Relaxed point defects in Ag2ZnSiTe4 (I-4)

Each is one defect in a periodic cell, named by the atoms that it adds and removes. Nearby atoms may have rearranged, and its site needn't be the most stable one. Unless it was free, the lattice is the bulk crystal's, which may come from another functional.

Al in place of one Si atom (Ag24AlSi11Te48Zn12, charge -1), relaxed in r2SCAN:
96
Lattice="-9.5071 -9.5071 -5.9516 -9.5071 9.5071 5.9516 -6.3381 6.3381 -11.9031" pbc="T T T"
Te -14.103 -1.649 -16.335
Ag -15.849 -0.002 -14.852
Te -14.197 -4.621 -13.452
Te -20.553 1.756 -13.453
Te -14.207 1.764 -13.397
Zn -15.787 -3.173 -11.903
Ag -12.675 -0.018 -11.924
Zn -15.911 3.173 -11.905
Zn -9.52 3.152 -11.887
Ag -12.691 6.327 -11.877
Te -10.926 -4.832 -10.381
Te -14.378 -1.569 -10.423
Te -10.938 1.509 -10.389
Te -17.309 1.556 -10.432
Te -20.767 4.811 -10.399
Te -14.445 4.805 -10.39
Te -8.096 4.809 -10.393
Te -17.264 7.851 -10.395
Te -10.917 7.85 -10.393
Ag -12.676 -3.181 -8.932
Al -15.844 -0.003 -8.927
Si -9.52 -0.01 -8.921
Ag -6.351 3.146 -8.942
Ag -19.02 3.156 -8.942
Ag -12.673 3.175 -8.903
Si -22.182 6.325 -8.936
Si -15.852 6.323 -8.925
Si -9.495 6.342 -8.918
Ag -19.009 9.507 -8.929
Ag -12.685 9.476 -8.93
Te -11.025 -7.76 -7.452
Te -11.034 -1.415 -7.45
Te -7.996 1.411 -7.463
Te -17.364 4.904 -7.455
Te -11.019 4.924 -7.466
Te -20.647 7.736 -7.488
Te -14.332 7.738 -7.459
Te -7.98 7.74 -7.45
Te -17.408 -1.466 -7.427
Te -14.283 1.462 -7.428
Te -17.373 11.247 -7.445
Ag -9.521 -3.175 -5.951
Zn -12.674 0.056 -5.957
Zn -19.016 6.314 -5.955
Ag -9.519 9.519 -5.976
Zn -12.67 12.667 -5.961
Zn -6.34 -0.003 -5.948
Ag -15.831 3.169 -5.925
Ag -9.508 3.175 -5.942
Zn -12.671 6.331 -5.949
Ag -15.853 9.488 -5.942
Ag -15.845 15.834 -5.947
Te -14.091 -1.641 -4.469
Te -11.264 -4.695 -4.426
Te -7.757 -1.656 -4.445
Te -17.605 1.636 -4.448
Te -4.927 1.646 -4.429
Te -11.24 1.658 -4.405
Te -14.09 4.71 -4.408
Te -7.748 4.693 -4.445
Te -17.611 7.972 -4.434
Te -11.255 7.984 -4.447
Te -14.09 11.013 -4.45
Si -6.352 -3.177 -2.965
Si -12.689 -3.149 -2.99
Ag -15.848 -0.011 -2.992
Ag -9.475 0.016 -2.973
Si -19.009 3.151 -2.979
Si -12.675 3.172 -2.962
Si -6.339 3.181 -2.97
Ag -15.859 6.343 -2.957
Ag -9.513 6.336 -2.961
Si -12.665 9.504 -2.975
Ag -3.196 0.007 -2.939
Te -11.155 -1.724 -1.555
Te -4.834 -1.763 -1.496
Te -14.204 1.742 -1.516
Te -7.841 1.755 -1.496
Te -17.501 4.574 -1.506
Te -11.158 4.583 -1.502
Te -4.817 4.582 -1.498
Te -14.194 8.092 -1.507
Te -11.151 10.91 -1.503
Ag -12.678 -0.007 -0.003
Zn -15.847 3.156 0.001
Zn -9.505 3.164 0.002
Zn -3.167 3.166 0.003
Ag -12.684 6.332 0.012
Ag -6.354 6.327 0.017
Zn -9.506 9.444 0.005
Ag -12.679 12.664 -0.001
Te -14.439 4.811 1.519
Te -8.105 4.797 1.539
Te -10.961 7.859 1.559
Si -9.523 6.327 2.987
Te -7.99 7.746 4.435

Al in place of one Si atom (Ag24AlSi11Te48Zn12, atomic moments summing to 0.7 μB), relaxed in r2SCAN:
96
Lattice="-9.5071 -9.5071 -5.9516 -9.5071 9.5071 5.9516 -6.3381 6.3381 -11.9031" pbc="T T T"
Te -14.11 -1.652 -16.331
Ag -15.852 -0.002 -14.859
Te -14.204 -4.617 -13.439
Te -20.561 1.755 -13.449
Te -14.212 1.76 -13.402
Zn -15.799 -3.17 -11.89
Ag -19.032 0.023 -11.93
Ag -12.677 -0.02 -11.939
Zn -15.914 3.172 -11.91
Zn -9.526 3.158 -11.883
Ag -19.027 6.33 -11.902
Ag -12.69 6.329 -11.876
Ag -6.341 6.328 -11.897
Te -10.932 -4.836 -10.38
Te -14.375 -1.566 -10.423
Te -10.95 1.508 -10.392
Te -17.316 1.562 -10.43
Te -20.771 4.811 -10.389
Te -14.445 4.802 -10.395
Te -8.096 4.812 -10.39
Te -17.274 7.855 -10.398
Te -10.92 7.858 -10.396
Ag -12.68 -3.182 -8.944
Al -15.846 0 -8.93
Si -9.526 -0.008 -8.922
Ag -19.019 3.157 -8.941
Ag -12.676 3.173 -8.911
Ag -6.352 3.152 -8.935
Si -22.191 6.328 -8.927
Si -15.857 6.325 -8.93
Si -9.496 6.347 -8.921
Ag -19.012 9.512 -8.928
Ag -12.686 9.478 -8.934
Te -11.026 -7.763 -7.456
Te -11.041 -1.42 -7.458
Te -8.001 1.416 -7.464
Te -17.368 4.901 -7.458
Te -11.024 4.921 -7.476
Te -20.643 7.738 -7.485
Te -14.333 7.742 -7.462
Te -17.409 -1.469 -7.429
Te -14.289 1.472 -7.428
Te -7.982 7.751 -7.446
Te -17.376 11.247 -7.44
Zn -12.672 -6.336 -5.958
Ag -9.528 -3.174 -5.959
Zn -6.346 0 -5.952
Zn -12.681 0.052 -5.96
Zn -12.671 6.328 -5.953
Zn -12.679 12.671 -5.952
Ag -15.835 3.175 -5.926
Ag -9.516 3.177 -5.95
Zn -19.021 6.312 -5.948
Ag -15.854 9.49 -5.938
Te -14.104 -1.635 -4.475
Te -17.602 1.634 -4.452
Te -11.265 -4.693 -4.43
Te -7.766 -1.655 -4.45
Te -4.927 1.649 -4.436
Te -11.242 1.653 -4.411
Te -14.097 4.712 -4.412
Te -7.762 4.694 -4.445
Te -17.611 7.973 -4.433
Te -11.248 7.985 -4.448
Te -14.097 11.015 -4.443
Si -12.696 -3.152 -2.996
Si -6.355 -3.172 -2.966
Ag -15.849 -0.007 -2.987
Ag -9.478 0.01 -2.972
Si -19.01 3.151 -2.977
Si -12.685 3.167 -2.965
Si -6.343 3.179 -2.974
Ag -15.862 6.343 -2.955
Ag -9.513 6.34 -2.966
Si -12.67 9.504 -2.973
Ag -3.199 0.01 -2.942
Te -11.169 -1.72 -1.555
Te -4.835 -1.756 -1.496
Te -14.211 1.743 -1.509
Te -7.846 1.751 -1.498
Te -17.502 4.575 -1.506
Te -11.162 4.588 -1.512
Te -4.82 4.592 -1.505
Te -14.198 8.089 -1.508
Te -11.147 10.91 -1.505
Zn -15.858 3.158 0.011
Zn -9.512 3.165 -0.005
Ag -12.686 6.331 0.008
Ag -6.361 6.324 0.012
Zn -9.511 9.441 0.008
Ag -12.677 12.663 -0.009
Te -14.439 4.813 1.52
Te -8.106 4.798 1.538
Te -10.969 7.858 1.556
Si -9.527 6.332 2.992
Te -7.991 7.751 4.439

One interstitial H atom (Ag12HSi6Te24Zn6, charge +1), loosely relaxed in r2SCAN+rVV10:
49
Lattice="-9.4541 3.1514 -5.9082 -3.1514 9.4541 5.9082 3.1514 9.4541 -5.9082" pbc="T T T"
Ag -6.292 9.464 -8.859
Te -7.931 7.763 -7.399
Te -4.644 11.186 -7.413
Te -7.941 14.05 -7.418
Zn -6.381 12.507 -5.993
Ag -9.448 3.194 -5.907
Zn -6.342 6.339 -5.887
Ag -9.454 9.485 -5.903
Ag -3.167 9.454 -5.882
Te -5.067 14.436 -4.57
Te -1.322 10.921 -4.481
Te -7.727 17.316 -4.454
Te -7.73 4.697 -4.39
Te -4.885 7.943 -4.398
Te 1.455 7.934 -4.424
Te -7.735 10.991 -4.375
H -4.187 13.455 -3.421
Si -6.303 3.188 -2.952
Si 0.04 9.428 -2.969
Si -6.281 9.476 -2.967
Ag -9.465 12.664 -2.951
Ag -9.437 6.343 -2.926
Ag -3.151 6.322 -2.923
Si -6.387 15.89 -2.872
Ag -2.774 12.319 -2.653
Te -1.497 1.771 -1.509
Te -4.784 4.591 -1.477
Te -7.809 8.091 -1.492
Te -1.509 8.063 -1.504
Te -11.086 10.924 -1.505
Te -4.807 10.925 -1.469
Te -7.839 14.383 -1.479
Te -1.516 14.437 -1.496
Te -4.763 17.247 -1.511
Zn -3.109 3.198 -0.019
Ag -6.239 6.377 -0.015
Zn -9.449 9.527 -0.018
Zn -3.124 9.499 -0.016
Ag -0.027 12.639 -0.039
Ag -6.312 12.674 0.031
Zn -3.193 15.801 0.026
Te -1.717 4.81 1.508
Te -4.538 7.878 1.5
Te -8.043 11.136 1.498
Te -1.724 11.134 1.492
Te -4.566 14.157 1.518
Si -3.122 6.348 2.928
Ag -6.28 9.527 2.928
Si -3.134 12.642 2.953

One interstitial H atom (Ag12HSi6Te24Zn6, charge -1), loosely relaxed in r2SCAN+rVV10:
49
Lattice="-9.4541 3.1514 -5.9082 -3.1514 9.4541 5.9082 3.1514 9.4541 -5.9082" pbc="T T T"
Ag -6.224 12.587 -11.663
Ag -6.435 9.342 -8.681
Te -8.147 7.529 -7.571
Te -4.689 11.184 -7.433
Te -7.936 14.042 -7.405
Zn -6.418 6.49 -6.025
Ag -9.315 9.374 -5.988
Ag -3.164 9.502 -5.879
Zn -6.286 12.624 -5.915
Ag -9.385 15.853 -5.906
Zn -0.028 12.639 -5.812
Te -7.645 4.74 -4.39
Te -4.914 7.96 -4.415
Te -7.709 10.976 -4.421
Te -4.885 14.28 -4.414
Te -7.7 17.362 -4.36
Te 1.425 7.933 -4.345
Te -1.454 10.998 -4.329
Ag -9.465 6.338 -2.974
Ag -9.452 12.559 -2.96
Si -6.334 15.765 -2.954
Si -6.3 3.176 -2.936
Ag -3.241 6.33 -2.922
Si -0.017 9.45 -2.93
Si -6.294 9.48 -2.95
Ag -3.222 12.637 -2.89
Ag -3.206 18.951 -2.795
Te -7.919 14.411 -1.55
Te -1.496 7.976 -1.504
Te -7.823 8.065 -1.494
Te -11.084 10.895 -1.454
Te -1.528 14.376 -1.487
Te -4.831 17.165 -1.46
Te -4.804 4.578 -1.425
Te -4.801 10.868 -1.44
Te -1.571 1.666 -1.272
Ag -6.361 12.731 -0.095
Zn -9.415 9.507 0.034
Zn -3.047 9.455 -0.013
Zn -3.147 15.791 0.029
Ag -6.265 6.397 0.058
Te -1.639 11.079 1.442
Te -1.735 4.87 1.501
Te -7.989 11.15 1.524
Te -4.657 14.218 1.464
Te -4.551 7.926 1.567
H -4.623 11.226 1.662
Si -3.717 12.09 2.498
Si -3.16 6.349 2.974

One interstitial H atom (Ag12HSi6Te24Zn6, atomic moments summing to 0.7 μB), relaxed in r2SCAN+rVV10:
49
Lattice="-9.4541 3.1514 -5.9082 -3.1514 9.4541 5.9082 3.1514 9.4541 -5.9082" pbc="T T T"
Ag -6.317 12.546 -11.771
Ag -6.34 9.448 -8.754
Si -3.185 12.559 -8.849
Ag -6.323 15.748 -8.831
Te -7.961 7.678 -7.351
Te -7.958 14.001 -7.384
Te -4.689 11.173 -7.344
Zn -6.304 6.099 -5.997
Ag -9.463 9.445 -5.872
Zn -6.365 12.575 -5.876
Zn -0.03 12.574 -5.899
Zn -6.447 18.873 -5.942
Ag -3.231 9.469 -5.766
Te -7.758 4.628 -4.363
Te -4.99 7.866 -4.43
Te 1.4 7.899 -4.352
Te -1.425 10.961 -4.352
Te -4.811 14.128 -4.43
Te -7.837 17.249 -4.393
H -4.752 17.218 -4.405
Te -7.764 10.965 -4.333
Si -5.623 16.352 -3.564
Ag -3.125 6.318 -3.041
Si -0.043 15.732 -2.974
Si -6.339 9.396 -2.943
Si -0.026 9.421 -2.914
Ag -3.162 12.537 -2.843
Ag -9.396 12.702 -2.767
Ag -3.145 18.936 -2.845
Te -4.711 4.505 -1.598
Te -11.133 10.895 -1.561
Te -7.703 14.445 -1.572
Te -7.848 8.003 -1.465
Te -1.56 8.007 -1.474
Te -1.526 14.329 -1.468
Te -1.497 1.723 -1.449
Te -4.861 10.845 -1.45
Te -4.782 17.253 -1.351
Ag -6.239 6.169 -0.109
Zn -3.207 9.428 0.039
Ag -0.077 12.521 0.012
Ag -6.495 12.566 -0.012
Zn -3.155 15.738 0.026
Te -4.595 14.044 1.432
Te -1.766 4.761 1.508
Te -4.651 7.781 1.51
Te -8.124 10.991 1.524
Te -1.759 11.028 1.575
Si -3.172 12.604 2.978

Sb in place of one Te atom (Ag24SbSi12Te47Zn12, charge -1), relaxed in r2SCAN+rVV10:
96
Lattice="-9.4541 -9.4541 -5.9082 -9.4541 9.4541 5.9082 -6.3028 6.3028 -11.8165" pbc="T T T"
Te -14.019 -1.626 -16.219
Ag -15.761 -0.011 -14.732
Te -14.142 -4.565 -13.334
Te -20.415 1.727 -13.311
Te -14.094 1.725 -13.306
Ag -12.616 -6.272 -11.822
Ag -18.865 -0.001 -11.816
Ag -12.609 -0.003 -11.783
Zn -22.048 3.15 -11.823
Zn -15.767 3.099 -11.806
Zn -9.44 3.16 -11.813
Ag -12.624 6.285 -11.813
Zn -15.692 -3.089 -11.737
Sb -14.241 -1.533 -10.352
Te -10.884 -4.768 -10.294
Te -17.175 1.518 -10.28
Te -10.854 1.527 -10.321
Te -20.642 4.79 -10.323
Te -14.351 4.763 -10.315
Te -8.039 4.804 -10.321
Te -17.16 7.822 -10.331
Te -10.89 7.809 -10.327
Ag -12.654 -3.12 -8.873
Si -15.689 -0.063 -8.917
Si -9.455 0.004 -8.856
Ag -18.909 3.157 -8.865
Ag -6.305 3.151 -8.878
Si -22.062 6.296 -8.855
Si -15.754 6.296 -8.867
Si -9.463 6.313 -8.856
Ag -18.899 9.463 -8.876
Ag -12.607 9.456 -8.864
Ag -12.62 3.121 -8.844
Te -10.966 -7.713 -7.408
Te -17.27 -1.394 -7.41
Te -10.955 -1.415 -7.394
Te -14.263 1.413 -7.399
Te -7.93 1.425 -7.414
Te -17.273 4.892 -7.4
Te -10.973 4.873 -7.408
Te -20.539 7.731 -7.431
Te -14.24 7.713 -7.41
Te -7.932 7.679 -7.395
Te -17.267 11.193 -7.408
Ag -9.447 -9.443 -5.908
Ag -9.453 -3.157 -5.891
Zn -18.898 -0.005 -5.927
Zn -12.618 0.008 -5.939
Zn -6.292 0.016 -5.914
Ag -9.463 3.134 -5.895
Ag -15.753 3.153 -5.903
Zn -18.932 6.303 -5.923
Zn -12.59 6.304 -5.911
Ag -15.769 9.444 -5.905
Te -11.19 -4.683 -4.398
Te -14.019 -1.641 -4.424
Te -7.717 -1.611 -4.423
Te -17.492 1.631 -4.411
Te -11.203 1.622 -4.402
Te -4.881 1.645 -4.404
Te -14.018 4.68 -4.404
Te -7.714 4.654 -4.423
Te -17.507 7.929 -4.41
Te -11.172 7.94 -4.411
Te -14.017 10.964 -4.423
Si -12.607 -3.152 -2.957
Si -6.32 -3.137 -2.955
Ag -15.748 -0.001 -2.964
Si -18.906 3.156 -2.964
Si -12.601 3.156 -2.955
Si -12.594 9.456 -2.959
Ag -9.461 0.001 -2.944
Ag -3.16 0.005 -2.944
Si -6.31 3.159 -2.95
Ag -15.764 6.309 -2.946
Ag -9.417 6.308 -2.949
Te -11.077 -1.757 -1.501
Te -4.787 -1.741 -1.497
Te -14.113 1.733 -1.499
Te -7.818 1.729 -1.495
Te -17.39 4.562 -1.494
Te -11.083 4.575 -1.507
Te -4.785 4.552 -1.487
Te -14.114 8.045 -1.5
Te -11.099 10.877 -1.492
Ag -12.591 -0.01 -0.007
Zn -15.75 3.145 0.001
Zn -3.16 3.137 0.006
Zn -9.443 3.16 -0.013
Ag -12.604 6.304 0.002
Ag -6.313 6.315 -0.027
Te -14.349 4.798 1.5
Te -8.035 4.793 1.496
Te -10.871 7.829 1.501
Si -9.452 6.307 2.949
Te -7.933 7.719 4.406

Sb in place of one Te atom (Ag24SbSi12Te47Zn12, charge +1), relaxed in r2SCAN+rVV10:
96
Lattice="-9.4541 -9.4541 -5.9082 -9.4541 9.4541 5.9082 -6.3028 6.3028 -11.8165" pbc="T T T"
Te -14.049 -1.63 -16.215
Ag -15.794 -0.007 -14.764
Te -14.167 -4.559 -13.313
Te -20.432 1.732 -13.301
Te -14.151 1.693 -13.274
Zn -15.783 3.13 -11.777
Zn -9.445 3.182 -11.84
Ag -18.918 6.29 -11.813
Ag -12.625 6.303 -11.79
Zn -15.736 -3.129 -11.717
Ag -12.623 -0.029 -11.748
Te -10.866 -4.801 -10.328
Sb -14.294 -1.527 -10.288
Te -17.179 1.479 -10.302
Te -10.871 1.554 -10.338
Te -20.659 4.79 -10.305
Te -14.353 4.778 -10.308
Te -8.042 4.802 -10.319
Te -17.188 7.814 -10.315
Te -10.883 7.851 -10.335
Ag -12.56 -3.13 -8.892
Si -9.456 0.015 -8.904
Ag -18.907 3.137 -8.884
Ag -6.321 3.152 -8.864
Si -22.089 6.296 -8.853
Si -15.763 6.304 -8.856
Si -9.453 6.324 -8.868
Ag -18.913 9.459 -8.859
Si -15.734 -0.008 -8.823
Ag -12.634 3.138 -8.841
Ag -12.615 9.455 -8.847
Te -10.992 -7.704 -7.398
Te -17.284 -1.403 -7.367
Te -11.007 -1.37 -7.423
Te -7.961 1.408 -7.412
Te -17.289 4.881 -7.42
Te -10.992 4.905 -7.429
Te -20.563 7.726 -7.414
Te -14.245 7.713 -7.401
Te -7.934 7.712 -7.381
Te -17.277 11.192 -7.408
Te -14.277 1.458 -7.347
Zn -12.628 -6.254 -5.939
Ag -9.51 -3.128 -5.936
Zn -12.642 0.041 -5.874
Zn -6.326 -0.01 -5.901
Ag -9.5 3.141 -5.944
Ag -15.799 3.19 -5.857
Ag -3.175 3.165 -5.943
Zn -18.915 6.308 -5.932
Zn -12.615 6.299 -5.891
Ag -9.479 9.448 -5.902
Ag -15.762 9.456 -5.917
Zn -12.612 12.61 -5.897
Te -11.199 -4.664 -4.404
Te -14.031 -1.639 -4.403
Te -7.76 -1.647 -4.405
Te -17.503 1.623 -4.392
Te -11.187 1.643 -4.377
Te -4.905 1.645 -4.424
Te -14.035 4.683 -4.377
Te -7.785 4.661 -4.437
Te -17.494 7.931 -4.421
Te -11.2 7.934 -4.388
Te -14.035 10.972 -4.41
Si -6.345 3.164 -2.997
Si -6.324 -3.175 -2.939
Si -12.613 -3.15 -2.938
Ag -15.758 0.003 -2.941
Ag -9.457 0.008 -2.921
Ag -3.177 0.016 -2.939
Si -18.908 3.142 -2.944
Si -12.622 3.16 -2.927
Ag -15.775 6.316 -2.928
Ag -9.447 6.323 -2.928
Si -12.616 9.465 -2.948
Te -4.825 4.644 -1.574
Te -11.086 -1.747 -1.483
Te -4.819 -1.727 -1.499
Te -14.136 1.738 -1.475
Te -7.805 1.754 -1.478
Te -17.413 4.579 -1.485
Te -11.089 4.577 -1.49
Te -14.128 8.048 -1.486
Te -11.09 10.878 -1.502
Ag -0.012 0.01 -0.001
Zn -15.783 3.149 0.018
Zn -9.468 3.149 0.01
Ag -12.617 6.305 0.003
Ag -6.331 6.296 0.029
Zn -9.489 9.455 0.027
Te -14.352 4.787 1.503
Te -8.053 4.777 1.52
Te -10.9 7.822 1.52
Si -9.458 6.319 2.967
Te -7.942 7.727 4.42

Sb in place of one Te atom (Ag24SbSi12Te47Zn12, atomic moments summing to 0.6 μB), relaxed in r2SCAN+rVV10:
96
Lattice="-9.4541 -9.4541 -5.9082 -9.4541 9.4541 5.9082 -6.3028 6.3028 -11.8165" pbc="T T T"
Te -14.032 -1.631 -16.218
Ag -15.779 -0.015 -14.752
Te -14.154 -4.564 -13.324
Te -20.423 1.733 -13.31
Te -14.128 1.697 -13.278
Zn -15.738 -3.114 -11.753
Ag -12.578 -0.019 -11.769
Zn -15.776 3.123 -11.794
Zn -22.054 3.152 -11.82
Zn -9.438 3.176 -11.829
Ag -18.905 6.294 -11.816
Ag -12.617 6.295 -11.8
Te -10.863 -4.796 -10.332
Sb -14.283 -1.536 -10.33
Te -17.18 1.503 -10.296
Te -10.854 1.549 -10.314
Te -20.649 4.789 -10.318
Te -14.351 4.774 -10.313
Te -8.036 4.801 -10.313
Te -17.172 7.819 -10.323
Te -10.879 7.84 -10.338
Ag -12.572 -3.125 -8.88
Si -15.725 -0.022 -8.865
Si -9.448 0.008 -8.873
Ag -6.311 3.143 -8.869
Ag -18.911 3.154 -8.867
Si -22.077 6.29 -8.859
Si -15.755 6.303 -8.862
Si -9.458 6.323 -8.867
Ag -18.902 9.457 -8.863
Ag -12.609 9.454 -8.854
Ag -12.625 3.144 -8.837
Te -10.976 -7.707 -7.405
Te -17.276 -1.402 -7.393
Te -10.976 -1.386 -7.396
Te -14.27 1.44 -7.377
Te -7.938 1.407 -7.404
Te -17.273 4.887 -7.412
Te -10.975 4.895 -7.417
Te -20.545 7.712 -7.425
Te -14.239 7.712 -7.405
Te -7.946 7.705 -7.392
Te -17.269 11.194 -7.407
Ag -9.458 -9.444 -5.908
Zn -12.615 -6.272 -5.934
Ag -9.481 -3.151 -5.91
Zn -12.63 0.033 -5.901
Zn -6.308 -0.016 -5.896
Ag -9.481 3.135 -5.924
Ag -15.776 3.172 -5.879
Ag -3.171 3.162 -5.933
Zn -18.907 6.306 -5.925
Zn -12.6 6.301 -5.902
Ag -15.757 9.453 -5.912
Ag -9.454 9.454 -5.903
Te -11.196 -4.672 -4.397
Te -14.025 -1.634 -4.411
Te -7.736 -1.65 -4.395
Te -17.495 1.626 -4.401
Te -11.193 1.637 -4.388
Te -4.895 1.64 -4.412
Te -14.025 4.682 -4.394
Te -7.752 4.66 -4.436
Te -17.493 7.935 -4.414
Te -11.187 7.936 -4.4
Te -14.019 10.97 -4.417
Si -18.904 3.149 -2.955
Si -6.325 3.165 -2.979
Si -12.604 9.458 -2.954
Si -6.312 -3.175 -2.938
Si -12.611 -3.148 -2.949
Ag -15.756 0.001 -2.948
Ag -9.456 0.006 -2.933
Ag -3.163 0.008 -2.944
Si -12.612 3.16 -2.942
Ag -15.767 6.309 -2.937
Ag -9.44 6.311 -2.941
Te -11.084 -1.749 -1.493
Te -4.801 -1.737 -1.499
Te -14.122 1.733 -1.49
Te -7.805 1.746 -1.488
Te -17.399 4.565 -1.489
Te -11.087 4.573 -1.497
Te -4.802 4.616 -1.545
Te -14.119 8.043 -1.493
Te -11.09 10.872 -1.5
Zn -15.763 3.139 0.006
Zn -9.454 3.154 -0.004
Ag -12.61 6.302 0.006
Ag -6.324 6.309 0.011
Zn -9.464 9.45 0.009
Te -14.346 4.782 1.501
Te -8.043 4.781 1.508
Te -10.882 7.823 1.51
Si -9.452 6.311 2.957
Te -7.938 7.722 4.414

One interstitial Be atom (Ag12BeSi6Te24Zn6), loosely relaxed in r2SCAN+rVV10:
49
Lattice="-9.4541 3.1514 -5.9082 -3.1514 9.4541 5.9082 3.1514 9.4541 -5.9082" pbc="T T T"
Ag -6.105 9.339 -9.145
Si -3.161 12.553 -8.893
Ag -6.441 15.667 -8.813
Te -4.69 11.099 -7.483
Te -8.052 7.666 -7.385
Te -8.138 14.236 -7.138
Ag -3.014 9.344 -6.089
Zn -6.331 12.668 -6.078
Ag -9.389 9.619 -5.96
Zn -6.244 6.276 -5.892
Zn -0.011 12.604 -5.896
Ag -9.413 21.83 -5.79
Te -7.472 17.095 -4.566
Te -4.869 8.011 -4.491
Te -1.456 10.944 -4.486
Te -4.815 14.192 -4.526
Te -7.745 4.65 -4.406
Te -7.663 11.059 -4.433
Te 1.251 7.919 -4.257
Be 0.911 5.62 -3.748
Ag -3.335 12.41 -3.14
Si -6.3 9.488 -2.997
Ag -9.496 12.638 -2.998
Si -6.169 15.649 -2.975
Ag -3.331 6.414 -2.853
Ag -3.216 18.767 -2.878
Si -0.024 9.655 -2.84
Te -1.297 14.015 -1.984
Te -7.809 8.013 -1.615
Te -4.835 4.518 -1.489
Te -1.552 8.111 -1.517
Te -11.054 10.821 -1.545
Te -7.806 14.319 -1.532
Te -4.83 10.88 -1.446
Te -4.605 16.869 -1.389
Te -1.575 1.529 -1.341
Zn -2.704 15.338 -0.195
Zn -9.335 9.478 -0.058
Ag -6.256 6.387 -0.035
Zn -3.119 9.506 0.003
Ag -6.243 12.724 0.065
Ag -0.808 13.795 0.805
Te -1.599 4.795 1.331
Te -4.511 7.857 1.482
Te -7.955 11.076 1.519
Te -1.718 11.2 1.464
Te -4.581 14.164 1.816
Si -3.055 6.257 2.791
Si -3.272 12.389 3.086

One interstitial Be atom (Ag24BeSi12Te48Zn12, charge +2), relaxed in r2SCAN+rVV10:
97
Lattice="-9.4541 -9.4541 -5.9082 -9.4541 9.4541 5.9082 -6.3028 6.3028 -11.8165" pbc="T T T"
Te -14.056 -1.644 -16.262
Ag -15.738 0.03 -14.793
Te -14.061 -4.618 -13.367
Te -20.433 1.727 -13.323
Te -14.108 1.7 -13.286
Zn -9.449 3.276 -12.009
Zn -15.786 3.129 -11.858
Zn -22.046 3.169 -11.83
Ag -6.331 6.25 -11.815
Ag -12.608 -0.013 -11.684
Te -10.839 -4.819 -10.374
Te -14.393 4.795 -10.371
Te -14.396 -1.552 -10.254
Te -17.241 1.516 -10.349
Te -8.068 4.732 -10.324
Te -20.645 4.817 -10.336
Te -17.191 7.824 -10.33
Te -10.852 7.817 -10.345
Te -10.838 1.539 -10.245
Be -12.612 -0.03 -9.102
Ag -12.616 -3.343 -8.884
Si -15.921 -0.023 -8.867
Si -9.302 0.011 -8.87
Ag -6.271 3.143 -8.911
Ag -18.947 3.177 -8.867
Ag -12.597 3.367 -8.885
Si -22.063 6.334 -8.896
Si -15.772 6.314 -8.883
Si -9.453 6.302 -8.892
Ag -18.946 9.433 -8.872
Ag -12.595 9.447 -8.891
Te -14.14 1.298 -7.565
Te -11.065 -1.314 -7.546
Te -7.922 7.729 -7.455
Te -10.929 -7.733 -7.436
Te -17.351 -1.45 -7.38
Te -7.873 1.435 -7.382
Te -17.262 4.871 -7.432
Te -10.926 4.923 -7.365
Te -20.572 7.739 -7.382
Te -14.239 7.719 -7.446
Te -17.296 11.168 -7.428
Zn -6.34 6.16 -6.095
Ag -9.515 -3.199 -5.957
Zn -12.56 -6.328 -5.938
Zn -6.277 -0.051 -5.893
Ag -15.72 3.151 -5.948
Ag -9.408 3.168 -5.906
Zn -18.899 6.297 -5.945
Zn -12.629 6.319 -5.931
Ag -9.488 9.406 -5.94
Ag -15.734 9.464 -5.937
Zn -12.617 -0.006 -5.718
Te -7.772 -1.665 -4.46
Te -17.471 1.616 -4.471
Te -14.006 4.639 -4.455
Te -11.202 -4.672 -4.423
Te -14.071 -1.677 -4.397
Te -4.893 1.619 -4.414
Te -11.151 1.665 -4.399
Te -7.694 4.705 -4.394
Te -17.445 7.916 -4.444
Te -11.214 7.927 -4.425
Te -14.005 10.97 -4.442
Si -6.342 -3.187 -2.998
Ag -15.783 0.008 -2.957
Ag -9.448 -0.023 -2.958
Ag -3.134 0.008 -2.962
Si -18.873 3.136 -2.993
Si -6.301 3.135 -2.963
Ag -15.702 6.269 -2.982
Ag -9.518 6.281 -2.974
Si -12.615 9.451 -2.969
Si -12.612 -3.169 -2.95
Si -12.615 3.151 -2.949
Te -4.877 -1.685 -1.568
Te -11.102 -1.737 -1.514
Te -14.139 1.728 -1.519
Te -7.836 1.735 -1.522
Te -4.813 4.527 -1.457
Te -17.392 4.588 -1.549
Te -11.105 4.557 -1.495
Te -14.122 8.021 -1.516
Te -11.092 10.861 -1.524
Ag -12.605 0.015 -0.025
Ag -6.331 0.035 0.02
Zn -15.79 3.142 -0.036
Zn -9.465 3.14 -0.014
Ag -12.627 6.293 0.001
Ag -6.349 6.275 -0.005
Zn -9.522 9.454 0.023
Ag -12.605 12.553 0.005
Te -14.368 4.761 1.472
Te -8.06 4.763 1.501
Te -10.898 7.795 1.507
Si -9.458 6.294 2.949
Te -7.944 7.708 4.398
